Relaxed point defects in CuLi5S3 (I-4m2)

Each is one defect in a periodic cell, named by the atoms that it adds and removes. Nearby atoms may have rearranged, and its site needn't be the most stable one. Unless it was free, the lattice is the bulk crystal's, which may come from another functional.

Ni in place of one Cu atom (Cu8Li45NiS27, charge +1, atomic moments summing to 1.8 μB), loosely relaxed in r2SCAN:
81
Lattice="-5.9796 -5.9796 -8.4237 -5.9796 5.9796 -8.4237 5.9796 -5.9796 -8.4237" pbc="T T T"
Ni -5.977 -5.972 -25.221
S -3.987 -5.985 -21.07
Li -3.99 -3.999 -19.606
Li -5.977 -2.011 -19.645
S -1.993 -7.971 -18.221
S -5.977 -3.994 -18.221
S -1.992 -4 -18.222
Li -2.008 -5.983 -16.857
Li -2.043 -2.055 -16.859
Cu -7.954 -4.002 -16.826
Cu -4.001 -4.002 -16.826
Li -5.977 -2.018 -16.848
Cu -7.974 -0.003 -16.842
Cu -3.981 -0.003 -16.841
S 0.002 -9.957 -15.531
S -3.988 -5.984 -15.499
S 0.002 -5.985 -15.509
S -7.967 -2.003 -15.496
S -3.988 -2.003 -15.496
S 0.002 -1.993 -15.548
Li -3.991 -7.965 -14.062
Li 0.002 -7.941 -14.052
Li -2.001 -5.984 -14.069
Li -3.991 -4 -14.063
Li 0.003 -4.022 -14.057
Li -7.959 -0.002 -14.06
Li -3.996 -0.002 -14.059
Li -9.933 -1.998 -14.046
Li -5.978 -2 -14.05
Li -2.022 -1.998 -14.045
Li 0.002 -0.003 -14.003
S -1.99 -7.975 -12.635
S 1.995 -7.975 -12.634
S -5.977 -3.995 -12.63
S -1.99 -3.993 -12.635
S 1.995 -3.993 -12.635
S -5.977 -0.004 -12.642
S -1.988 -0.005 -12.646
Li -1.973 -5.986 -11.215
Li 1.978 -5.985 -11.215
Li -7.965 -3.962 -11.237
Li -3.99 -3.961 -11.237
Li 0.002 -3.976 -11.221
Li -5.977 -1.984 -11.197
Li -1.984 -1.988 -11.182
Li 1.988 -1.989 -11.181
Li -7.97 -0.004 -11.238
Li -3.985 -0.005 -11.237
Li 0.002 -0.004 -11.217
Li -5.977 1.976 -11.195
Li -1.985 1.981 -11.181
Li -7.966 3.949 -11.239
Li -3.989 3.949 -11.24
S 0.002 -5.983 -9.773
S -3.981 -1.991 -9.797
S 0.001 -1.994 -9.795
S -3.983 1.98 -9.798
S -4.028 -5.991 -9.75
S 4.033 -5.992 -9.749
Li 0.002 -3.968 -8.424
Li -3.934 -3.938 -8.435
Li 3.938 -3.937 -8.435
Cu -5.978 -1.977 -8.436
Cu -1.975 -1.983 -8.402
Cu 1.979 -1.983 -8.402
Li -3.967 -0.004 -8.433
Li 0.002 -0.003 -8.433
Cu -5.978 1.973 -8.427
Li -3.932 3.924 -8.436
S -1.988 -3.982 -7.074
S 1.992 -3.984 -7.073
S -1.987 -0.006 -7.076
Li -3.951 -3.989 -5.619
Li 0.002 -3.988 -5.626
Li 3.955 -3.989 -5.618
Li -1.984 -1.986 -5.638
Li -3.974 -0.005 -5.645
Li 0.002 -0.005 -5.648
Li -1.984 1.978 -5.639
S 0.002 -1.995 -4.207
Li 0.002 -0.006 -2.823

Ni in place of one Cu atom (Cu8Li45NiS27, charge +3, atomic moments summing to 3.6 μB), loosely relaxed in r2SCAN:
81
Lattice="-5.9796 -5.9796 -8.4237 -5.9796 5.9796 -8.4237 5.9796 -5.9796 -8.4237" pbc="T T T"
S -3.985 -5.984 -21.057
Li -3.992 -3.996 -19.655
Li -5.977 -2.008 -19.65
S -1.998 -7.972 -18.189
S -5.978 -3.993 -18.186
S -1.996 -3.996 -18.188
Cu -3.996 -7.959 -16.858
Cu -3.996 -4.006 -16.858
Li -2.033 -9.923 -16.829
Li -1.998 -5.983 -16.843
Li -5.977 -2.004 -16.844
Li -2.034 -2.045 -16.829
Cu -7.951 -0.004 -16.837
Cu -4.003 -0.003 -16.837
S 0.003 -10.034 -15.539
S -3.987 -5.984 -15.511
S 0.002 -5.983 -15.513
S -7.964 -2.004 -15.506
S -3.991 -2.002 -15.507
S 0.001 -1.934 -15.54
Li 0.002 -7.953 -14.037
Li -2.001 -5.984 -14.046
Li -3.99 -3.995 -14.049
Li 0.002 -4.013 -14.036
Li -9.935 -1.989 -14.034
Li -5.977 -1.996 -14.042
Li -2.02 -1.988 -14.033
Li -7.961 -0.002 -14.044
Li -3.994 -0.003 -14.043
Li 0.002 -0.003 -14.001
Li -9.935 1.98 -14.034
Li -5.978 1.988 -14.042
Li -2.019 1.98 -14.034
S -1.992 -7.977 -12.632
S 1.996 -7.977 -12.632
S -5.977 -3.992 -12.624
S -1.992 -3.991 -12.632
S 1.996 -3.991 -12.632
S -5.978 -0.004 -12.632
S -1.989 -0.004 -12.632
Li -1.95 -5.984 -11.239
Li 1.955 -5.984 -11.24
Li -7.969 -3.961 -11.239
Li -3.986 -3.961 -11.24
Li 0.002 -3.98 -11.226
Li -5.977 -1.985 -11.238
Li -1.983 -1.991 -11.232
Li 1.986 -1.992 -11.232
Li -7.971 -0.004 -11.238
Li -3.984 -0.004 -11.238
Li 0.002 -0.004 -11.223
Li -5.977 1.978 -11.238
Li -1.983 1.984 -11.231
Li -7.969 3.952 -11.239
Li -3.985 3.952 -11.239
S 0.004 -5.984 -9.764
S -3.977 -1.992 -9.764
S 0.001 -1.995 -9.761
S -3.978 1.984 -9.764
S -3.967 -5.983 -9.715
S 3.97 -5.985 -9.714
Cu -5.977 -1.993 -8.456
Cu -5.978 1.987 -8.454
Li 0.002 -3.984 -8.42
Li -3.942 -3.943 -8.405
Cu -1.979 -1.979 -8.434
Li -3.978 -0.004 -8.419
Li 0.002 -0.003 -8.422
Cu -1.98 1.973 -8.434
Li -3.942 3.935 -8.405
S -1.984 -3.984 -7.084
S 1.988 -3.986 -7.083
S -1.989 -0.005 -7.088
Li -1.985 -1.991 -5.624
Li 1.99 -1.992 -5.624
Li -3.974 -0.005 -5.623
Li 0.002 -0.005 -5.628
Li -1.985 1.984 -5.625
S 0.002 -1.996 -4.2
Li 0.002 -0.003 -2.854
Ni 0.002 -0.005 -0.09

Ni in place of one Cu atom (Cu8Li45NiS27, atomic moments summing to 1 μB), loosely relaxed in r2SCAN:
81
Lattice="-5.9796 -5.9796 -8.4237 -5.9796 5.9796 -8.4237 5.9796 -5.9796 -8.4237" pbc="T T T"
S -3.979 -5.984 -21.063
Li -5.975 -1.998 -19.652
Li -3.983 -7.975 -19.605
Li -3.983 -3.992 -19.606
S -1.989 -7.974 -18.219
S -5.975 -3.992 -18.218
S -1.99 -3.993 -18.218
Li -1.977 -9.967 -16.864
Li -1.988 -5.983 -16.857
Li -5.975 -2 -16.854
Li -1.976 -1.998 -16.864
Cu -3.981 -7.974 -16.822
Cu 0.003 -7.984 -16.813
Cu -3.982 -3.99 -16.822
Cu 0.002 -3.981 -16.81
Cu -7.987 -0.003 -16.84
Cu -3.962 -0.002 -16.837
Ni 0.005 -0.005 -16.814
S 0.003 -9.971 -15.485
S -3.982 -5.984 -15.502
S 0.003 -5.986 -15.5
S -7.973 -1.999 -15.503
S -3.976 -1.998 -15.504
S 0.005 -1.997 -15.486
Li -3.981 -7.975 -14.061
Li 0.004 -7.979 -14.06
Li -1.987 -5.985 -14.061
Li -3.98 -3.991 -14.062
Li 0.005 -3.991 -14.059
Li -5.975 -1.998 -14.061
Li -1.989 -1.998 -14.056
Li -7.968 -0.004 -14.066
Li -3.982 -0.004 -14.065
Li 0.004 -0.004 -14.052
S -1.99 -7.977 -12.636
S 1.999 -7.977 -12.636
S -5.975 -3.989 -12.64
S -1.99 -3.993 -12.634
S 2.001 -3.993 -12.634
S -5.975 -0.005 -12.641
S -1.991 -0.005 -12.639
Li -1.992 -5.985 -11.192
Li 2.001 -5.984 -11.192
Li -7.964 -3.982 -11.23
Li -3.986 -3.983 -11.229
Li 0.004 -3.99 -11.227
Li -5.974 -1.994 -11.18
Li -1.988 -1.995 -11.182
Li -7.969 -0.004 -11.231
Li -3.982 -0.004 -11.231
Li 0.004 -0.005 -11.231
Li -5.975 1.986 -11.179
Li -1.988 1.988 -11.183
Li -7.964 3.974 -11.23
Li -3.985 3.972 -11.231
S -4 -5.987 -9.806
S 0.005 -5.984 -9.784
S 4.009 -5.984 -9.805
S -3.981 -1.994 -9.795
S 0.003 -1.997 -9.793
S -3.98 1.985 -9.795
Li -3.996 -3.989 -8.44
Li 0.004 -3.986 -8.429
Cu -1.991 -1.995 -8.398
Li -3.985 -0.003 -8.433
Li 0.004 -0.003 -8.434
Cu -1.99 1.99 -8.399
Li -3.994 3.979 -8.44
S -1.994 -3.989 -7.08
S 2.002 -3.99 -7.079
S -1.989 -0.005 -7.078
Li -3.982 -3.993 -5.633
Li 0.004 -3.991 -5.636
Li 3.99 -3.993 -5.633
Li -1.989 -1.996 -5.637
Li -3.985 -0.006 -5.637
Li 0.004 -0.005 -5.636
Li -1.989 1.988 -5.638
Li -3.982 3.981 -5.632
S 0.005 -2 -4.215
Li 0.005 -0.004 -2.769

Ni in place of one Cu atom (Cu24Li125NiS75, charge -1), relaxed in r2SCAN:
225
Lattice="-9.966 -9.966 -8.4237 -9.966 9.966 -8.4237 9.966 -9.966 -8.4237" pbc="T T T"
Ni -9.942 -9.966 -25.065
Li -11.933 -7.995 -22.511
Li -7.998 -7.997 -22.511
S -11.96 -5.982 -21.061
S -7.972 -5.982 -21.06
S -7.968 -9.966 -21.05
Li -5.984 -9.966 -19.651
Li -9.966 -5.981 -19.658
Li -7.972 -11.955 -19.633
Li -3.986 -11.96 -19.622
Li -7.972 -7.977 -19.633
Li -3.986 -7.972 -19.623
Li -13.95 -5.975 -19.65
Li -5.982 -5.975 -19.649
Li -11.962 -3.99 -19.624
Li -7.971 -3.99 -19.624
Li -3.979 -3.979 -19.617
S -1.995 -15.952 -18.208
S -5.978 -11.961 -18.207
S -1.993 -11.96 -18.21
S -9.966 -7.971 -18.209
S -5.978 -7.97 -18.207
S -1.993 -7.972 -18.21
S -13.953 -3.983 -18.208
S -9.966 -3.985 -18.207
S -5.979 -3.983 -18.207
S -1.996 -3.98 -18.208
Li -1.984 -13.968 -16.853
Li -1.991 -9.966 -16.852
Li -9.966 -5.98 -16.85
Li -5.974 -5.973 -16.85
Li -1.984 -5.964 -16.853
Li -13.961 -1.985 -16.852
Li -9.966 -1.993 -16.851
Li -5.971 -1.985 -16.852
Li -1.936 -1.923 -16.85
Cu 0 -15.98 -16.803
Cu -3.983 -11.965 -16.84
Cu 0 -11.963 -16.836
Li -5.98 -9.966 -16.849
Cu -7.974 -7.973 -16.839
Cu -3.983 -7.966 -16.84
Cu 0 -7.968 -16.836
Cu -11.963 -3.985 -16.842
Cu -7.969 -3.985 -16.842
Cu -3.966 -3.965 -16.842
Cu 0 -3.95 -16.804
Li -17.992 -1.929 -16.848
S 0.001 -17.948 -15.496
S -3.981 -13.958 -15.491
S 0 -13.944 -15.486
S -7.973 -9.966 -15.482
S -3.983 -9.966 -15.491
S 0 -9.966 -15.489
S -11.96 -5.978 -15.486
S -7.972 -5.978 -15.485
S -3.981 -5.974 -15.491
S 0 -5.987 -15.486
S -15.942 -1.992 -15.491
S -11.957 -1.993 -15.487
S -7.975 -1.993 -15.487
S -3.989 -1.991 -15.492
S 0.001 -1.983 -15.495
Li 0 -15.992 -14.104
Li -5.972 -13.953 -14.051
Li -1.985 -13.962 -14.053
Li 1.985 -13.962 -14.053
Li -3.984 -11.965 -14.076
Li 0 -11.962 -14.077
Li -1.992 -9.966 -14.052
Li 1.992 -9.966 -14.052
Li -11.956 -7.972 -14.059
Li -7.977 -7.973 -14.058
Li -3.984 -7.967 -14.076
Li -0.001 -7.97 -14.077
Li -5.972 -5.979 -14.051
Li -1.985 -5.97 -14.053
Li 1.985 -5.97 -14.053
Li -15.956 -3.972 -14.08
Li -11.96 -3.986 -14.071
Li -7.973 -3.986 -14.071
Li -3.977 -3.972 -14.08
Li 0 -3.939 -14.104
Li -13.961 -1.992 -14.058
Li -5.97 -1.992 -14.058
Li -1.967 -1.97 -14.087
Li 1.968 -1.969 -14.087
Li -15.962 0 -14.089
Li -11.961 0 -14.075
Li -7.971 0 -14.075
Li -3.97 0 -14.089
Li 0.001 0 -14.124
Li -13.961 1.992 -14.058
Li -5.97 1.992 -14.058
Li -5.976 -9.966 -14.044
Li -9.966 -5.988 -14.038
Li -9.966 -1.996 -14.049
Li -9.966 1.996 -14.05
S -5.973 -11.962 -12.641
S -1.99 -11.959 -12.638
S 1.989 -11.959 -12.639
S -9.967 -7.974 -12.624
S -5.973 -7.97 -12.641
S -1.99 -7.973 -12.638
S 1.989 -7.973 -12.638
S -13.953 -3.985 -12.637
S -9.966 -3.988 -12.633
S -5.979 -3.985 -12.637
S -1.994 -3.984 -12.637
S 1.994 -3.983 -12.637
S -13.953 0 -12.638
S -9.966 0 -12.636
S -5.979 0 -12.638
S -1.998 0 -12.627
S -13.953 3.985 -12.637
S -9.966 3.989 -12.633
S -5.979 3.985 -12.637
Li -3.987 -11.955 -11.224
Li 0 -11.961 -11.224
Li 3.985 -11.955 -11.224
Li -7.973 -11.931 -11.198
Li -5.998 -9.966 -11.179
Li -1.992 -9.966 -11.199
Li 1.991 -9.966 -11.2
Li 5.993 -9.966 -11.183
Li -7.973 -8 -11.198
Li -3.987 -7.977 -11.224
Li 0 -7.971 -11.224
Li 3.985 -7.976 -11.224
Li -9.966 -5.999 -11.176
Li -5.988 -5.987 -11.193
Li -1.996 -5.976 -11.2
Li 1.995 -5.976 -11.2
Li 5.987 -5.987 -11.194
Li -11.96 -4 -11.217
Li -7.973 -4 -11.217
Li -3.984 -3.99 -11.226
Li 0 -3.984 -11.234
Li 3.984 -3.99 -11.226
Li -9.966 -1.998 -11.195
Li -5.981 -1.994 -11.199
Li -1.994 -1.989 -11.209
Li -11.961 0 -11.224
Li -7.971 0 -11.224
Li -3.982 0 -11.228
Li 0 0 -11.241
Li -9.966 1.998 -11.196
Li -5.981 1.994 -11.199
Li -1.994 1.989 -11.209
Li -11.959 4 -11.217
Li -7.973 4 -11.217
Li -9.966 5.999 -11.176
Li -5.988 5.987 -11.194
S -7.956 -9.965 -9.787
S -3.972 -9.966 -9.79
S -0.001 -9.966 -9.786
S 3.97 -9.966 -9.791
S 7.948 -9.966 -9.794
S -7.971 -5.985 -9.784
S -3.987 -5.982 -9.784
S 0 -5.981 -9.783
S 3.987 -5.983 -9.784
S -7.974 -1.994 -9.786
S -3.988 -1.995 -9.783
S 0 -1.994 -9.785
S -7.973 1.994 -9.786
S -3.988 1.996 -9.783
S -7.97 5.985 -9.785
Cu -6.009 -9.965 -8.439
Cu -1.994 -9.966 -8.424
Cu 1.994 -9.966 -8.424
Cu 6.006 -9.965 -8.442
Li -8.026 -8.037 -8.425
Li -3.995 -7.981 -8.428
Li 0 -7.973 -8.428
Li 3.995 -7.981 -8.429
Li 8.03 -8.042 -8.427
Cu -5.999 -5.999 -8.418
Cu -1.997 -5.98 -8.418
Cu 1.997 -5.98 -8.418
Cu 6 -6 -8.418
Li -7.982 -4.001 -8.429
Li -3.992 -3.992 -8.427
Li 0 -3.986 -8.427
Li 3.992 -3.993 -8.427
Cu -5.983 -1.999 -8.417
Cu -1.992 -1.992 -8.416
Cu 1.992 -1.992 -8.415
Li -7.975 0 -8.429
Li -3.986 0 -8.426
Li 0 0 -8.423
Cu -5.983 2 -8.417
Cu -1.992 1.993 -8.416
Li -7.982 4.002 -8.429
Li -3.992 3.993 -8.427
Cu -5.999 6 -8.418
S -5.976 -7.973 -7.067
S -1.991 -7.973 -7.064
S 1.991 -7.973 -7.064
S 5.977 -7.975 -7.068
S -5.985 -3.992 -7.068
S -1.994 -3.987 -7.062
S 1.994 -3.987 -7.062
S -5.984 0 -7.067
S -1.993 0 -7.058
S -5.985 3.992 -7.068
Li -5.989 -5.994 -5.656
Li 5.989 -5.994 -5.656
Li -5.983 -1.999 -5.653
Li -5.984 1.999 -5.653
Li -1.993 -5.98 -5.648
Li 1.993 -5.98 -5.648
Li -3.994 -3.987 -5.628
Li 0 -3.978 -5.614
Li -1.99 -1.993 -5.635
Li 1.989 -1.993 -5.635
Li -3.99 0 -5.622
Li 0 0 -5.587
Li -3.995 3.988 -5.628
S -3.995 -1.997 -4.219
S -0.001 -1.991 -4.201
S -3.995 1.997 -4.219
Li -1.996 -1.966 -2.777
Li -1.996 1.966 -2.777
Li -0.002 0 -2.63
